Relaxed structures from a DFT study of MoO2Cl2 adsorbed on bare MgO(100)

They can include metastable forms and reference structures, such as a clean host or a free molecule. Learned potentials proposed many of the starting structures, and made any amorphous part.

A slab (Cl2Mg48MoO50), relaxed in r2SCAN+rVV10 with the first 32 atoms held:
101
Lattice="11.8655 0 0 0 11.8655 0 0 0 25" pbc="T T F"
O 1.464 1.476 5
O 4.431 1.476 5
O 7.397 1.476 5
O 10.364 1.476 5
Mg 2.948 2.96 5.04
Mg 5.915 2.96 5.04
Mg 8.881 2.96 5.04
Mg 11.847 2.96 5.04
O 1.464 4.442 5
O 4.431 4.442 5
O 7.397 4.442 5
O 10.364 4.442 5
Mg 2.948 5.926 5.04
Mg 5.915 5.926 5.04
Mg 8.881 5.926 5.04
Mg 11.847 5.926 5.04
O 1.464 7.408 5
O 4.431 7.408 5
O 7.397 7.408 5
O 10.364 7.408 5
Mg 2.948 8.892 5.04
Mg 5.915 8.892 5.04
Mg 8.881 8.892 5.04
Mg 11.847 8.892 5.04
O 1.464 10.375 5
O 4.431 10.375 5
O 7.397 10.375 5
O 10.364 10.375 5
Mg 2.948 11.859 5.04
Mg 5.915 11.859 5.04
Mg 8.881 11.859 5.04
Mg 11.847 11.859 5.04
Mg 10.36 1.482 7.04
O 11.823 0.016 7.148
Mg 1.468 1.482 7.131
Mg 4.434 1.476 7.113
Mg 7.404 1.474 7.145
O 2.947 2.961 7.112
O 5.916 2.961 7.112
Mg 1.466 4.444 7.126
Mg 4.429 4.445 7.117
Mg 10.367 4.436 7.15
Mg 7.387 4.453 7.116
O 2.948 5.929 7.112
O 5.908 5.931 7.109
O 8.88 5.925 7.115
O 11.847 5.923 7.118
Mg 1.467 7.406 7.119
Mg 4.429 7.408 7.113
Mg 7.393 7.409 7.118
Mg 10.364 7.407 7.116
O 2.948 8.89 7.115
O 5.91 8.889 7.111
O 8.881 8.896 7.117
O 11.849 8.896 7.116
Mg 1.475 10.366 7.115
Mg 4.433 10.371 7.116
Mg 7.392 10.37 7.122
Mg 10.36 10.377 7.137
O 2.948 11.851 7.109
O 5.917 11.855 7.113
O 8.909 0.015 7.166
O 8.904 2.939 7.164
O 11.823 2.933 7.165
O 1.483 1.452 9.188
O 4.436 1.475 9.226
O 7.401 1.475 9.205
Mg 2.962 2.957 9.201
Mg 5.897 2.962 9.2
O 4.428 4.441 9.228
O 10.358 4.443 9.229
O 1.491 4.466 9.215
O 7.357 4.483 9.202
Mg 2.951 5.927 9.2
Mg 5.904 5.933 9.197
Mg 8.875 5.946 9.203
Mg 11.847 5.934 9.207
O 1.463 7.41 9.232
O 4.428 7.409 9.231
O 7.396 7.41 9.229
O 10.363 7.413 9.23
Mg 2.953 8.886 9.201
Mg 5.907 8.886 9.199
Mg 8.877 8.875 9.205
Mg 11.849 8.878 9.2
O 7.368 10.34 9.213
O 1.481 10.358 9.233
O 4.429 10.374 9.229
O 10.381 10.384 9.222
Mg 0.065 11.797 9.215
Mg 2.968 11.857 9.194
Mg 5.903 11.857 9.2
Mg 0.075 3.027 9.336
Mg 8.767 3.079 9.286
Mg 8.788 11.75 9.324
O 10.453 1.473 9.744
O 9.047 0.075 11.433
O 8.783 2.844 11.451
Mo 9.895 1.563 11.628
Cl 0.232 2.614 11.856
Cl 10.141 1.303 13.906

A slab (Cl2Mg48MoO50), relaxed in r2SCAN+rVV10 with the first 32 atoms held:
101
Lattice="11.8655 0 0 0 11.8655 0 0 0 25" pbc="T T F"
O 1.464 1.476 5
O 4.431 1.476 5
O 7.397 1.476 5
O 10.364 1.476 5
Mg 2.948 2.96 5.04
Mg 5.915 2.96 5.04
Mg 8.881 2.96 5.04
Mg 11.847 2.96 5.04
O 1.464 4.442 5
O 4.431 4.442 5
O 7.397 4.442 5
O 10.364 4.442 5
Mg 2.948 5.926 5.04
Mg 5.915 5.926 5.04
Mg 8.881 5.926 5.04
Mg 11.847 5.926 5.04
O 1.464 7.408 5
O 4.431 7.408 5
O 7.397 7.408 5
O 10.364 7.408 5
Mg 2.948 8.892 5.04
Mg 5.915 8.892 5.04
Mg 8.881 8.892 5.04
Mg 11.847 8.892 5.04
O 1.464 10.375 5
O 4.431 10.375 5
O 7.397 10.375 5
O 10.364 10.375 5
Mg 2.948 11.859 5.04
Mg 5.915 11.859 5.04
Mg 8.881 11.859 5.04
Mg 11.847 11.859 5.04
Mg 1.458 1.472 7.04
Mg 4.429 1.472 7.138
Mg 7.399 1.476 7.116
Mg 10.37 1.479 7.15
O 2.924 2.935 7.148
O 5.91 2.962 7.116
O 8.883 2.959 7.118
Mg 1.459 4.445 7.131
Mg 7.401 4.444 7.12
Mg 10.362 4.444 7.126
Mg 4.44 4.452 7.115
O 2.955 5.926 7.109
O 5.916 5.925 7.115
O 8.877 5.926 7.112
O 11.846 5.925 7.112
Mg 1.464 7.412 7.113
Mg 4.435 7.411 7.116
Mg 7.398 7.407 7.114
Mg 10.361 7.407 7.117
O 2.951 8.895 7.113
O 5.918 8.888 7.111
O 8.875 8.886 7.109
O 11.845 8.894 7.112
Mg 1.467 10.381 7.145
Mg 4.436 10.37 7.122
Mg 7.397 10.371 7.118
Mg 10.353 10.364 7.115
O 5.911 11.859 7.117
O 8.881 11.857 7.115
O 0.002 0.016 7.164
O 2.925 0.021 7.166
O 0.008 2.935 7.165
O 4.422 1.493 9.222
O 7.394 1.475 9.231
O 10.364 1.47 9.229
Mg 3.009 3.043 9.215
Mg 5.928 2.961 9.2
Mg 8.872 2.959 9.207
O 7.396 4.441 9.233
O 1.488 4.461 9.188
O 4.447 4.458 9.233
O 10.34 4.468 9.215
Mg 2.949 5.945 9.194
Mg 5.92 5.93 9.202
Mg 8.879 5.929 9.2
Mg 11.849 5.939 9.201
O 1.465 7.413 9.226
O 4.431 7.406 9.229
O 7.397 7.406 9.232
O 10.364 7.405 9.228
Mg 2.949 8.881 9.2
Mg 5.92 8.885 9.199
Mg 8.873 8.881 9.197
Mg 11.844 8.875 9.2
O 4.466 10.345 9.212
O 10.323 10.335 9.202
O 1.466 10.379 9.204
O 7.396 10.373 9.23
Mg 5.931 11.854 9.205
Mg 8.861 11.853 9.203
Mg 11.778 3.052 9.336
Mg 11.727 11.744 9.284
Mg 3.056 11.765 9.323
O 1.467 1.564 9.743
O 2.865 0.156 11.432
O 0.095 11.76 11.45
Mo 1.378 1.004 11.627
Cl 0.332 3.209 11.857
Cl 1.636 1.248 13.906
